Relaxed structures: C2/c Nb2O5(100) on C2/c Ta2O5(100)

1 cell of Nb2O5(100) on 1 of Ta2O5(100), with [010] along [010]; the film is strained by −0.6% and −0.6% in the plane and +0.4% along its normal. The learned potential PET-MAD placed the film on the substrate, for up to three pairs of terminations. DFT then relaxed up to 6 Å on each side of the interface, with the rest of the substrate held and the rest of the film rigid, and the same atoms of each slab alone.

The strained slab of C2/c Nb2O5(100) alone (12 Nb and 30 O atoms), relaxed in r2SCAN+rVV10:
42
Lattice="4.8378 0 0 0 5.5109 0 0 0 30.72" pbc="T T F"
O 2.228 1.782 6.565
O 2.609 4.538 6.567
Nb 1.349 0.158 7.373
O 4.696 1.472 7.399
Nb 3.483 2.913 7.371
O 0.142 4.227 7.4
O 1.94 0.285 9.167
O 2.894 3.04 9.165
O 0.276 2.193 10.5
O 4.557 4.948 10.498
Nb 1.253 0.725 10.891
Nb 3.58 3.481 10.89
O 2.767 1.624 11.721
O 2.065 4.378 11.719
O 0.35 0.577 12.805
O 4.484 3.335 12.804
Nb 3.679 1.465 13.636
Nb 1.154 4.219 13.638
O 2.679 0.023 14.022
O 2.158 2.781 14.026
O 4.373 1.925 15.36
O 0.461 4.682 15.362
O 2.158 1.078 16.698
O 2.675 3.833 16.697
Nb 3.681 2.395 17.082
Nb 1.153 5.152 17.082
O 4.484 0.528 17.916
O 0.351 3.285 17.917
O 2.769 2.225 18.997
O 2.066 4.983 18.996
Nb 3.586 0.356 19.82
Nb 1.25 3.113 19.82
O 0.283 1.651 20.221
O 4.551 4.405 20.225
O 2.911 0.809 21.554
O 1.921 3.564 21.556
Nb 3.495 0.883 23.343
O 4.671 2.517 23.349
Nb 1.332 3.638 23.344
O 0.16 5.273 23.345
O 2.29 2.23 24.167
O 2.541 4.986 24.167
